Relaxed structures from a DFT study of an O vacancy near the interface of amorphous Al2O3 on amorphous InGa3Zn2O8

They can include metastable forms and reference structures, such as a clean host or a free molecule. Learned potentials proposed many of the starting structures, and made any amorphous part.

A reaction's end (Al52Ga30In10O157Zn20), relaxed in HSE06:
269
Lattice="11 0 0 0 11 0 0 0 25.3497" pbc="T T T"
Ga 8.377 3.935 0.219
O 7.869 9.355 0.235
O 0.282 9.894 0.278
In 2.53 3.887 0.405
Zn 7.527 0.295 0.688
Zn 3.59 0.68 0.664
O 5.623 7.185 0.732
Ga 5.542 5.222 0.941
Ga 9.588 9.073 0.936
Ga 3.434 7.324 0.975
O 3.687 5.459 1.112
O 5.785 3.166 1.196
O 8.954 5.484 1.159
In 10.985 6.178 1.245
O 1.512 7.707 1.176
O 8.991 2.857 1.593
O 0.353 0.987 1.729
O 2.976 2.299 1.678
Zn 10.937 2.873 1.656
O 3.287 10.123 1.741
Zn 1.447 9.684 1.887
O 6.291 0.337 2.193
O 8.998 10.527 2.16
O 9.894 7.792 2.345
O 0.751 4.469 2.355
Ga 6.062 2.084 2.617
O 3.931 7.815 2.738
O 5.996 5.486 2.773
Zn 8.326 6.419 2.784
Ga 10.32 0.371 3.132
O 7.254 7.996 3.091
Zn 8.674 3.693 3.259
Ga 5.621 7.269 3.263
Ga 3.86 9.872 3.449
Ga 2.841 2.007 3.46
In 7.305 9.998 3.473
O 0.402 9.833 3.61
O 7.322 2.424 3.915
O 4.671 2.518 3.871
Zn 4.796 4.559 3.915
O 0.964 6.713 3.905
Ga 10.74 8.074 3.979
O 2.884 0.347 4.142
Ga 1.28 4.8 4.092
O 10.045 1.785 4.315
O 8.693 5.236 4.318
Zn 2.824 7.117 4.285
O 5.431 9.756 4.388
O 1.787 2.939 4.595
O 3.12 5.193 4.667
O 2.971 8.902 5.006
O 8.6 10.644 4.997
O 5.154 7.191 5.101
Zn 1.627 10.336 5.147
Ga 8.328 1.505 5.199
Ga 5.448 2.432 5.596
O 5.91 4.221 5.629
O 10.089 8.024 5.669
O 0.546 4.67 5.838
Zn 10.715 2.884 5.905
Ga 4.633 8.817 5.928
O 6.657 1.169 6.116
In 7.821 4.95 6.225
Zn 4.833 5.854 6.395
O 8.77 2.831 6.5
In 2.45 3.831 6.543
Zn 10.78 6.31 6.618
In 9.156 9.56 6.741
O 4.035 2.377 6.791
O 0.681 10.275 6.774
O 4.57 10.418 6.971
O 7.14 9.171 7.309
Ga 6.34 10.806 7.324
O 0.976 2.459 7.509
O 9.219 5.68 7.477
O 1.371 7.022 7.51
O 6.345 5.984 7.627
O 3.673 5.05 7.723
O 4.289 8.014 7.714
Ga 0.904 8.714 7.819
Zn 1.502 0.6 7.886
O 8.935 0.258 8.104
Ga 4.436 1.837 8.502
In 8.057 2.184 8.483
O 10.163 8.829 8.505
Ga 3.921 9.736 8.616
O 6.133 1.084 8.707
Zn 2.955 6.691 8.682
In 6.209 7.772 8.795
Ga 5.464 4.79 8.916
O 3.17 0.619 8.99
O 7.142 3.957 9.045
O 2.145 9.35 8.995
Ga 0.399 2.717 9.296
Zn 8.825 5.124 9.265
O 9.661 3.171 9.548
O 4.509 3.251 9.665
O 5.414 9.591 9.745
O 0.333 0.81 9.763
Ga 9.625 10.936 9.825
O 1.641 3.959 9.859
O 4.883 6.27 9.908
Ga 9.538 7.875 9.948
O 7.84 7.19 9.951
O 10.23 6.237 10.301
Zn 1.938 10.717 10.492
Zn 6.311 0.178 10.565
O 8.216 0.99 10.574
O 2.353 6.967 10.738
Ga 3.11 3.35 10.843
O 9.728 9.455 11.003
In 0.874 5.462 11.202
O 2.471 1.766 11.562
In 9.122 2.606 11.669
Ga 4.195 6.516 11.655
Zn 7.657 6.311 11.761
Ga 2.16 8.603 11.897
O 5.309 0.999 12.041
O 10.985 3.534 11.987
O 3.477 4.724 12.03
O 8.186 4.483 12.135
O 5.907 7.006 12.338
Zn 3.611 0.296 12.499
O 10.28 1.097 12.832
Ga 1.051 1.573 12.795
Ga 9.785 9.071 12.863
O 3.423 7.682 12.993
O 8.393 7.85 12.952
O 0.552 8.32 12.978
O 0.656 5.636 13.292
Ga 6.173 1.855 13.398
O 1.986 0.075 13.513
Ga 6.637 8.284 13.501
O 8.013 2.123 13.6
O 5.98 3.668 13.639
Al 0.063 4.056 13.707
Zn 4.141 4.224 13.74
Al 7.806 4.099 13.822
O 6.533 10.079 13.78
O 1.283 2.84 14.071
Al 0.705 7.074 14.252
O 9.689 10.033 14.432
Ga 9.435 0.955 14.585
O 9.531 4.042 14.58
O 7.481 5.621 14.774
Al 3.719 7.561 14.814
O 4.202 5.764 14.993
O 5.501 1.387 15.108
O 5.774 7.653 15.092
O 3.388 9.348 15.133
Al 2.033 10.507 15.172
O 2.084 6.827 15.266
O 10.326 7.297 15.297
Al 6.466 10.871 15.322
O 3.305 3.477 15.481
Al 5.87 5.835 15.622
Al 8.764 6.516 15.713
Al 1.461 2.542 15.841
O 8.06 0.407 15.902
O 10.54 1.924 15.885
Al 2.551 5.16 15.867
Al 9.971 9.007 15.927
O 2.316 1 16.043
O 0.69 9.688 16.037
O 0.856 4.303 16.072
O 8.296 8.237 16.101
Al 4.797 2.736 16.154
Al 9.862 3.595 16.383
O 5.841 4.161 16.459
O 5.765 9.831 16.531
Al 6.624 8.244 16.736
Al 4.102 9.385 16.767
O 8.144 2.9 16.945
O 9.031 5.207 16.91
O 4.099 7.673 17.02
O 6.734 6.402 17.163
Al 7.367 4.449 17.343
Al 8.043 1.241 17.471
O 2.684 5.335 17.609
O 2.932 10.236 17.644
O 4.386 1.981 17.656
O 1.615 2.563 17.798
Al 1.184 9.647 17.775
Al 2.758 1.061 17.919
O 10.27 9.137 18.111
O 10.379 3.489 18.208
Al 1.246 4.37 18.241
Al 2.936 7.001 18.152
O 1.478 7.983 18.23
O 6.619 0.642 18.328
O 9.44 0.841 18.481
O 6.917 8.556 18.465
O 0.962 0.227 18.598
Al 0.003 1.832 18.554
O 0.191 5.761 18.567
Al 7.329 6.854 18.925
Al 9.544 5.083 18.95
Al 10.83 7.459 18.95
O 7.583 4.809 19.067
O 9.072 6.887 19.084
Al 5.225 1.579 19.203
Al 9.548 10.275 19.34
Al 6.464 10.087 19.386
O 4.805 9.381 19.641
O 3.494 0.959 19.66
O 3.545 6.827 19.778
O 1.947 4.278 20.032
O 6.051 2.934 20.128
O 6.045 6.462 20.091
O 8.052 10.094 20.217
O 0.552 1.91 20.266
Al 1.063 0.164 20.483
Al 6.228 4.722 20.52
O 5.809 0.488 20.619
Al 4.989 7.855 20.627
O 2.189 9.761 20.593
O 9.862 4.723 20.673
O 0.275 7.511 20.668
Al 3.863 10.494 20.667
Al 3.015 5.504 20.794
O 10.519 10.338 20.778
Al 1.395 3.068 21.218
O 4.443 4.614 21.382
Al 6.659 1.842 21.473
Al 0.13 5.842 21.522
Al 1.816 8.158 21.525
O 6.328 8.617 21.599
O 1.887 6.262 21.914
O 3.678 8.213 21.883
Al 7.699 9.581 21.88
O 8.335 2.357 21.977
O 7.267 4.891 22.029
Al 8.958 4.233 22.144
O 2.763 2.463 22.239
O 1.092 0.4 22.279
O 0.501 4.001 22.385
O 4.003 10.948 22.473
Al 10.711 10.178 22.59
Al 4.213 3.397 22.65
O 9.181 9.061 22.715
O 7.196 0.1 22.847
O 5.705 2.464 22.839
O 9.871 6.048 22.763
Al 2.564 0.836 23.031
O 0.896 8.826 23.035
Al 6.653 5.774 23.444
O 5.085 6.404 23.447
Al 8.521 1.356 23.455
Al 9.328 7.482 23.547
Al 4.292 7.923 23.477
Al 5.465 10.807 23.506
O 10.024 0.475 23.872
O 9.326 3.789 23.939
O 7.659 7.116 24.035
Al 0.093 3.973 24.059
O 5.463 9.15 24.144
O 4.107 3.478 24.413
O 2.962 8.028 24.633
O 2.156 0.563 24.687
Al 5.767 2.584 24.761
O 6.701 4.587 24.831
Al 1.126 8.39 24.776
O 5.179 0.856 24.894
O 7.586 1.905 24.862
O 0.973 5.146 25.017
O 10.339 7.705 24.993
O 0.562 2.595 25.062
Al 6.652 8.191 25.06
Al 0.444 0.751 25.212
